Relaxed surfaces of GeSb (R-3m)

Miller indices refer to the conventional cell with roughly a = 4.1 Å, c = 44.5 Å. A slab's termination, or an adsorbate's site, needn't be the most stable one. Unless it was free, the lattice is the bulk crystal's, which may come from another functional.

A (0001) slab (4 Ge and 4 Sb atoms), relaxed in RPBE with the first 4 atoms held:
8
Lattice="4.1025 0 0 -2.0513 3.5529 0 0 0 26.858" pbc="T T F"
Sb 0 0 5.89
Ge 0 2.369 7.164
Ge 0 2.369 9.672
Sb 2.051 1.184 10.962
Ge 0 0 13.332
Sb 0 2.369 14.691
Sb 2.051 1.184 17.323
Ge 0 0 18.655

A (0001) slab with CO2H added as an adsorbate (1 C, 12 Ge, 1 H, 2 O and 12 Sb atoms), relaxed in RPBE with the first 12 atoms held:
28
Lattice="0 7.1058 0 -6.1538 3.5529 0 0 0 26.858" pbc="T T F"
Sb 0 0 5.89
Sb -2.051 3.553 5.89
Sb -4.103 7.106 5.89
Ge -4.103 2.369 7.164
Ge 0 2.369 7.164
Ge -2.051 5.921 7.164
Ge -4.103 2.369 9.672
Ge 0 2.369 9.672
Ge -2.051 5.921 9.672
Sb -2.051 1.184 10.962
Sb -4.103 4.737 10.962
Sb 0 4.737 10.962
Ge -2.046 3.415 13.32
Ge -4.108 6.951 13.28
Ge -0.009 6.973 13.313
Sb -4.107 9.335 14.645
Sb -6.137 5.806 14.675
Sb -2.072 5.811 14.669
Sb -0.165 3.957 17.423
Sb -1.934 7.506 17.412
Sb -4.127 3.75 17.473
Ge -4.129 6.298 18.377
Ge -2.064 2.693 18.894
Ge -0.033 6.251 18.896
C -4.22 6.278 20.453
O -3.044 5.847 21.004
O -5.19 6.593 21.112
H -3.17 5.85 21.979

A (0001) slab (12 Ge and 12 Sb atoms), relaxed in RPBE with the first 12 atoms held:
24
Lattice="0 7.1058 0 -6.1538 3.5529 0 0 0 26.858" pbc="T T F"
Sb 0 0 5.89
Sb -2.051 3.553 5.89
Sb -4.103 7.106 5.89
Ge -4.103 2.369 7.164
Ge 0 2.369 7.164
Ge -2.051 5.921 7.164
Ge -4.103 2.369 9.672
Ge 0 2.369 9.672
Ge -2.051 5.921 9.672
Sb -2.051 1.184 10.962
Sb -4.103 4.737 10.962
Sb 0 4.737 10.962
Ge -2.047 3.55 13.315
Ge -4.098 7.102 13.315
Ge -6.15 10.655 13.315
Sb -6.15 5.918 14.647
Sb -2.047 5.918 14.647
Sb -4.099 9.471 14.647
Sb -6.116 5.883 17.64
Sb -2.013 5.883 17.64
Sb -4.064 9.436 17.639
Ge -4.065 4.7 18.959
Ge -6.116 8.253 18.959
Ge -2.014 8.253 18.959

A (0001) slab with CO2H added as an adsorbate (1 C, 12 Ge, 1 H, 2 O and 12 Sb atoms), relaxed in RPBE with the first 12 atoms held:
28
Lattice="0 7.1058 0 -6.1538 3.5529 0 0 0 26.858" pbc="T T F"
Sb 0 0 5.89
Sb -2.051 3.553 5.89
Sb -4.103 7.106 5.89
Ge -4.103 2.369 7.164
Ge 0 2.369 7.164
Ge -2.051 5.921 7.164
Ge -4.103 2.369 9.672
Ge 0 2.369 9.672
Ge -2.051 5.921 9.672
Sb -2.051 1.184 10.962
Sb -4.103 4.737 10.962
Sb 0 4.737 10.962
Ge -6.034 3.615 13.269
Ge -1.949 3.601 13.313
Ge -3.997 7.174 13.316
Sb -1.944 5.977 14.646
Sb -4.033 2.433 14.68
Sb -6.059 5.95 14.657
Sb -1.526 1.646 17.352
Sb -5.443 8.443 17.402
Sb -3.254 5.188 17.459
Ge -5.509 3.896 18.26
Ge -1.356 3.882 18.884
Ge -3.395 7.495 18.896
O -5.821 4.075 20.169
O -3.929 2.953 20.794
C -4.96 3.565 21.044
H -5.293 3.768 22.084

A (0001) slab with CO2H added as an adsorbate (1 C, 12 Ge, 1 H, 2 O and 12 Sb atoms), relaxed in RPBE with the first 12 atoms held:
28
Lattice="0 7.1058 0 -6.1538 3.5529 0 0 0 26.858" pbc="T T F"
Sb 0 0 5.89
Sb -2.051 3.553 5.89
Sb -4.103 7.106 5.89
Ge -4.103 2.369 7.164
Ge 0 2.369 7.164
Ge -2.051 5.921 7.164
Ge -4.103 2.369 9.672
Ge 0 2.369 9.672
Ge -2.051 5.921 9.672
Sb -2.051 1.184 10.962
Sb -4.103 4.737 10.962
Sb 0 4.737 10.962
Ge -2.028 3.539 13.375
Ge -4.091 7.149 13.381
Ge -0.032 7.074 13.381
Sb -4.098 2.414 14.724
Sb -6.118 5.901 14.694
Sb -2.088 5.895 14.724
Sb -0.183 2.474 17.807
Sb -1.849 6.025 17.868
Sb -4.091 9.248 17.868
Ge -4.106 4.739 18.554
Ge -2.024 1.196 19.371
Ge -6.151 8.26 19.371
O -4.454 4.94 20.457
O -2.571 3.853 21.169
C -3.617 4.457 21.369
H -3.991 4.673 22.393
